Relaxed structures from a DFT study of these cases:
- Si3H8 adsorbed on methylated amorphous SiO2 (a model of SiOCH), with 2.8 Si-CH3 and 1.4 OH per nm²
- the reaction O-H* + Si3H8 → O-SiH(SiH3)2* + H2 on methylated amorphous SiO2 (a model of SiOCH), with 2.8 Si-CH3 and 1.4 OH per nm²
- the reaction O-H* + Si3H8 → O-SiH2(SiH3)* + SiH4 on methylated amorphous SiO2 (a model of SiOCH), with 2.8 Si-CH3 and 1.4 OH per nm²

They can include metastable forms and reference structures, such as a clean host or a free molecule. Learned potentials proposed many of the starting structures, and made any amorphous part.

A slab (C4H26O56Si32), relaxed in r2SCAN+rVV10 with the first 34 atoms held:
118
Lattice="12.0481 0 0 -0.1842 12.0409 0 0 0 32.5" pbc="T T F"
H 6.495 8.504 6
H 1.397 2.37 6.221
H 5.891 4.253 6.189
H 11.44 11.547 6.236
O 0.269 11.59 6.618
O 0.771 2.226 6.933
O 8.161 3.645 7.092
H 10.634 4.226 7.212
Si 6.606 3.958 7.436
Si 6.571 8.685 7.449
Si 0.771 0.764 7.654
O 7.192 10.182 7.744
H 2.94 4.14 7.884
Si 9.444 3.98 8.027
O 5.941 2.668 8.148
O 7.549 7.546 8.092
O 5.076 8.57 8.086
O 2.237 0.405 8.21
O 6.488 5.182 8.481
O 9.145 0.083 8.704
O 11.695 0.874 8.784
O 9.067 5.368 8.81
O 3.884 10.753 8.875
O 9.703 2.679 8.951
Si 7.654 6.183 8.968
Si 7.948 10.878 9
Si 3.326 0.06 9.346
Si 10.2 1.178 9.301
Si 4.285 9.267 9.312
O 8.806 9.659 9.647
O 2.968 8.441 9.835
O 6.863 11.426 10.101
O 5.329 9.28 10.562
O 2.308 11.819 10.685
Si 3.013 4.299 9.329
O 3.014 5.894 9.466
O 4.472 1.163 9.661
Si 5.364 2.515 9.668
O 4.38 3.745 9.99
O 1.797 3.601 10.145
O 7.308 6.464 10.517
Si 2.849 7.023 10.579
O 6.535 2.63 10.803
O 10.323 1.089 10.904
Si 9.2 9.485 11.215
O 1.405 6.788 11.282
O 11.725 3.261 11.537
O 10.676 10.034 11.494
O 4.135 7.031 11.582
Si 1.296 3.315 11.661
O 9.018 7.971 11.721
Si 7.09 11.472 11.714
Si 10.462 2.339 11.923
O 9.036 3.161 11.865
Si 4.969 8.4 11.917
Si 7.573 2.418 12.032
Si 7.675 7.092 11.953
Si 2.003 0.292 12.132
O 7.93 0.853 12.061
O 8.174 10.357 12.098
O 1.965 1.927 12.203
O 0.311 11.838 12.341
O 6.409 7.964 12.517
O 1.683 4.572 12.639
Si 1.152 6.119 12.746
O 5.859 11.273 12.741
Si 11.429 10.613 12.8
O 3.978 9.252 12.861
O 8.004 5.965 13.036
O 11.692 6.125 13.348
O 0.267 9.365 13.31
O 2.725 11.612 13.268
O 10.752 1.83 13.416
O 7.059 2.771 13.529
H 9.206 3.889 13.747
O 1.925 7.167 13.733
O 10.4 11.257 13.898
Si 3.354 10.273 13.957
Si 1.134 8.471 14.353
Si 5.956 11.259 14.407
Si 10.294 0.718 14.498
O 9.151 4.273 14.632
Si 8.496 5.772 14.579
H 7.049 9.131 14.724
H 8.271 10.394 14.717
O 8.75 1.023 14.826
O 6.201 0.744 14.919
Si 7.353 1.881 14.902
Si 11.302 6.467 14.933
O 2.281 9.474 14.88
O 4.527 10.717 14.948
H 2.349 2.301 14.96
O 9.713 6.799 14.962
C 7.268 10.148 15.053
H 6.214 5.504 15.424
O 0.065 7.836 15.387
H 11.434 4.143 15.723
C 7.097 6.066 15.73
H 6.841 7.128 15.718
O 11.149 0.916 15.844
H 0.89 5.038 16.026
C 11.847 5.101 16.037
H 7.244 10.168 16.145
H 0.595 11.055 16.09
Si 2.263 1.797 16.355
C 7.206 2.784 16.49
H 6.307 3.399 16.517
Si 0.433 0.352 16.642
H 3.513 1.072 16.7
H 8.072 3.403 16.707
H 7.345 5.798 16.757
H 11.542 5.29 17.069
H 7.108 2.028 17.272
H 2.127 2.964 17.267
Si 11.951 0.133 18.911
H 10.644 11.222 19.116
H 11.563 1.453 19.471
H 0.91 11.679 19.649

A slab (C4H20O56Si29), relaxed in r2SCAN+rVV10 with the first 34 atoms held:
109
Lattice="12.0481 0 0 -0.1842 12.0409 0 0 0 32.5" pbc="T T F"
H 6.495 8.504 6
H 1.397 2.37 6.221
H 5.891 4.253 6.189
H 11.44 11.547 6.236
O 0.269 11.591 6.618
O 0.771 2.226 6.933
O 8.161 3.645 7.092
H 10.633 4.226 7.212
Si 6.606 3.958 7.436
Si 6.571 8.685 7.449
Si 0.771 0.764 7.654
O 7.192 10.182 7.744
H 2.94 4.14 7.884
Si 9.444 3.98 8.027
O 5.941 2.668 8.148
O 7.549 7.546 8.092
O 5.076 8.57 8.086
O 2.237 0.405 8.21
O 6.488 5.182 8.481
O 9.145 0.083 8.704
O 11.695 0.874 8.784
O 9.067 5.368 8.81
O 3.884 10.753 8.875
O 9.703 2.679 8.951
Si 7.654 6.183 8.968
Si 7.948 10.878 9.001
Si 3.326 0.06 9.347
Si 10.2 1.178 9.301
Si 4.285 9.267 9.312
O 8.806 9.659 9.647
O 2.968 8.441 9.835
O 6.863 11.426 10.101
O 5.329 9.28 10.562
O 2.308 11.819 10.685
Si 3.014 4.296 9.331
O 3.006 5.891 9.472
O 4.473 1.164 9.663
Si 5.367 2.515 9.67
O 4.383 3.745 9.99
O 1.801 3.593 10.151
O 7.305 6.465 10.515
Si 2.848 7.024 10.582
O 6.539 2.629 10.807
O 10.325 1.085 10.904
Si 9.2 9.482 11.213
O 1.407 6.794 11.295
O 10.68 10.028 11.477
O 11.729 3.256 11.55
O 4.135 7.033 11.582
Si 1.301 3.314 11.668
O 9.017 7.969 11.721
Si 7.092 11.468 11.715
Si 10.469 2.327 11.933
O 9.044 3.153 11.876
Si 4.967 8.402 11.918
Si 7.578 2.414 12.037
Si 7.672 7.092 11.952
Si 2.007 0.295 12.132
O 7.932 0.849 12.062
O 8.179 10.356 12.098
O 1.969 1.928 12.218
O 0.317 11.832 12.333
O 6.407 7.967 12.517
O 1.692 4.574 12.643
O 5.863 11.266 12.743
Si 1.161 6.12 12.757
Si 11.44 10.6 12.779
O 3.973 9.249 12.867
O 7.997 5.962 13.033
O 0.282 9.35 13.277
O 2.734 11.619 13.264
O 10.764 1.802 13.419
O 11.703 6.121 13.363
O 7.067 2.762 13.536
O 1.935 7.168 13.748
H 9.219 3.895 13.751
O 10.421 11.23 13.894
Si 3.353 10.28 13.957
Si 1.136 8.476 14.346
Si 5.963 11.25 14.41
Si 10.31 0.688 14.504
O 9.16 4.283 14.634
Si 8.497 5.778 14.575
H 7.073 9.122 14.675
O 8.769 1.014 14.829
H 8.277 10.399 14.752
O 6.219 0.732 14.927
Si 7.372 1.869 14.907
Si 11.297 6.483 14.94
O 9.707 6.816 14.946
O 2.258 9.506 14.882
O 4.529 10.714 14.949
C 7.268 10.128 15.049
H 6.217 5.505 15.424
O 0.058 7.858 15.38
H 11.473 4.162 15.742
C 7.1 6.069 15.729
H 6.842 7.131 15.715
O 11.133 0.868 15.886
H 11.93 0.355 16.019
C 11.817 5.138 16.081
H 7.213 10.107 16.141
H 0.858 5.124 16.164
C 7.236 2.777 16.492
H 6.362 3.428 16.509
H 8.124 3.363 16.715
H 7.35 5.803 16.756
H 11.415 5.314 17.081
H 7.103 2.027 17.275

A slab (C4H24O56Si31), relaxed in r2SCAN+rVV10 with the first 34 atoms held:
115
Lattice="12.0481 0 0 -0.1842 12.0409 0 0 0 32.5" pbc="T T F"
H 6.495 8.504 6
H 1.397 2.37 6.221
H 5.891 4.253 6.189
H 11.44 11.547 6.236
O 0.269 11.591 6.618
O 0.771 2.226 6.933
O 8.161 3.645 7.092
H 10.633 4.226 7.212
Si 6.606 3.958 7.436
Si 6.571 8.685 7.449
Si 0.771 0.764 7.654
O 7.192 10.182 7.744
H 2.94 4.14 7.884
Si 9.444 3.98 8.027
O 5.941 2.668 8.148
O 7.549 7.546 8.092
O 5.076 8.57 8.086
O 2.237 0.405 8.21
O 6.488 5.182 8.481
O 9.145 0.083 8.704
O 11.695 0.874 8.784
O 9.067 5.368 8.81
O 3.884 10.753 8.875
O 9.703 2.679 8.951
Si 7.654 6.183 8.968
Si 7.948 10.878 9.001
Si 3.326 0.06 9.347
Si 10.2 1.178 9.301
Si 4.285 9.267 9.312
O 8.806 9.659 9.647
O 2.968 8.441 9.835
O 6.863 11.426 10.101
O 5.329 9.28 10.562
O 2.308 11.819 10.685
Si 3.015 4.3 9.329
O 3.016 5.895 9.464
O 4.472 1.164 9.661
Si 5.365 2.515 9.668
O 4.382 3.745 9.99
O 1.799 3.603 10.146
O 7.307 6.464 10.516
Si 2.849 7.023 10.578
O 6.535 2.627 10.804
O 10.322 1.088 10.904
Si 9.2 9.485 11.215
O 1.405 6.788 11.282
O 11.725 3.261 11.534
O 10.675 10.037 11.494
O 4.134 7.031 11.582
Si 1.296 3.316 11.661
O 9.019 7.971 11.72
Si 7.089 11.471 11.715
Si 10.462 2.339 11.922
O 9.036 3.16 11.864
Si 4.97 8.399 11.916
Si 7.574 2.418 12.033
Si 7.676 7.091 11.952
Si 2.003 0.294 12.132
O 7.929 0.851 12.065
O 8.172 10.355 12.098
O 1.966 1.929 12.204
O 0.31 11.841 12.342
O 6.409 7.963 12.517
O 1.681 4.574 12.641
Si 1.149 6.121 12.746
O 5.857 11.271 12.74
Si 11.427 10.616 12.799
O 3.978 9.25 12.863
O 8.007 5.963 13.034
O 11.688 6.128 13.347
O 0.265 9.369 13.31
O 2.726 11.611 13.266
O 10.753 1.833 13.416
O 7.059 2.772 13.529
O 1.922 7.172 13.731
H 9.213 3.886 13.753
O 10.398 11.262 13.897
Si 3.354 10.273 13.956
Si 1.131 8.475 14.353
Si 5.957 11.256 14.405
Si 10.298 0.723 14.5
O 9.153 4.273 14.636
Si 8.496 5.771 14.578
H 7.065 9.131 14.704
H 8.274 10.406 14.727
O 8.756 1.034 14.835
O 6.206 0.74 14.916
Si 7.354 1.883 14.904
Si 11.3 6.471 14.933
O 2.278 9.479 14.88
O 4.527 10.717 14.947
H 2.425 2.162 14.964
O 9.71 6.799 14.964
C 7.27 10.146 15.049
H 6.227 5.456 15.436
O 0.061 7.84 15.387
C 7.089 6.06 15.72
H 6.794 7.111 15.666
O 11.161 0.914 15.841
H 11.409 4.154 15.754
H 0.892 5.021 15.988
C 11.852 5.108 16.037
H 7.235 10.15 16.142
H 0.529 11.006 16.189
Si 2.281 1.74 16.38
C 7.183 2.783 16.49
H 6.235 3.319 16.536
Si 0.418 0.341 16.663
H 7.998 3.472 16.688
H 3.508 1.019 16.808
H 7.343 5.842 16.757
H 11.59 5.321 17.076
H 2.131 2.957 17.221
H 7.166 2.025 17.277
H 0.052 0.265 18.1

A slab (C4H24O56Si31), relaxed in r2SCAN+rVV10 with the first 34 atoms held:
115
Lattice="12.0481 0 0 -0.1842 12.0409 0 0 0 32.5" pbc="T T F"
H 6.495 8.504 6
H 1.397 2.37 6.221
H 5.891 4.253 6.189
H 11.44 11.547 6.236
O 0.269 11.59 6.618
O 0.771 2.226 6.933
O 8.161 3.645 7.092
H 10.634 4.226 7.212
Si 6.606 3.958 7.436
Si 6.571 8.685 7.449
Si 0.771 0.764 7.654
O 7.192 10.182 7.744
H 2.94 4.14 7.884
Si 9.444 3.98 8.027
O 5.941 2.668 8.148
O 7.549 7.546 8.092
O 5.076 8.57 8.086
O 2.237 0.405 8.21
O 6.488 5.182 8.481
O 9.145 0.083 8.704
O 11.695 0.874 8.784
O 9.067 5.368 8.81
O 3.884 10.753 8.875
O 9.703 2.679 8.951
Si 7.654 6.183 8.968
Si 7.948 10.878 9.001
Si 3.326 0.06 9.347
Si 10.2 1.178 9.301
Si 4.285 9.267 9.312
O 8.806 9.659 9.647
O 2.968 8.441 9.835
O 6.863 11.426 10.101
O 5.329 9.28 10.562
O 2.308 11.819 10.685
Si 3.015 4.299 9.33
O 3.014 5.894 9.465
O 4.473 1.164 9.663
Si 5.365 2.515 9.669
O 4.382 3.745 9.99
O 1.8 3.6 10.148
O 7.308 6.463 10.516
Si 2.85 7.023 10.579
O 6.536 2.629 10.806
O 10.324 1.089 10.904
Si 9.2 9.484 11.215
O 1.406 6.79 11.284
O 11.726 3.261 11.538
O 10.676 10.034 11.491
O 4.136 7.031 11.581
Si 1.298 3.315 11.663
O 9.019 7.97 11.72
Si 7.09 11.471 11.715
Si 10.464 2.338 11.924
O 9.037 3.159 11.866
Si 4.97 8.399 11.916
Si 7.575 2.417 12.034
Si 7.676 7.091 11.952
Si 2.003 0.292 12.132
O 7.931 0.851 12.061
O 8.173 10.354 12.097
O 1.966 1.927 12.206
O 0.311 11.837 12.34
O 6.41 7.964 12.517
O 1.684 4.572 12.642
Si 1.153 6.119 12.748
O 5.858 11.275 12.742
Si 11.43 10.611 12.796
O 3.98 9.25 12.864
O 8.004 5.963 13.035
O 11.692 6.126 13.349
O 0.269 9.364 13.306
O 2.727 11.609 13.264
O 10.756 1.827 13.417
O 7.062 2.768 13.532
H 9.209 3.889 13.744
O 1.926 7.169 13.734
O 10.402 11.254 13.896
Si 3.354 10.273 13.956
Si 1.133 8.473 14.352
Si 5.957 11.258 14.408
Si 10.301 0.715 14.499
O 9.156 4.273 14.629
Si 8.498 5.771 14.578
H 7.05 9.128 14.714
H 8.27 10.394 14.718
O 8.757 1.023 14.829
O 6.207 0.741 14.923
Si 7.361 1.878 14.905
Si 11.302 6.471 14.932
O 2.277 9.481 14.88
O 4.525 10.722 14.948
H 2.509 2.042 14.994
O 9.712 6.8 14.96
C 7.266 10.144 15.05
H 6.22 5.487 15.428
O 0.061 7.841 15.385
H 11.433 4.148 15.733
C 7.097 6.061 15.728
H 6.828 7.119 15.706
O 11.163 0.907 15.84
H 0.889 5.043 16.028
C 11.846 5.108 16.041
H 7.239 10.157 16.142
H 0.499 10.98 16.237
Si 2.286 1.694 16.42
C 7.214 2.781 16.493
H 6.307 3.385 16.529
Si 0.4 0.325 16.688
H 8.073 3.41 16.706
H 7.347 5.805 16.758
H 3.48 0.983 16.946
H 11.544 5.302 17.073
H 2.106 2.953 17.19
H 7.132 2.023 17.276
H 0.012 0.275 18.12
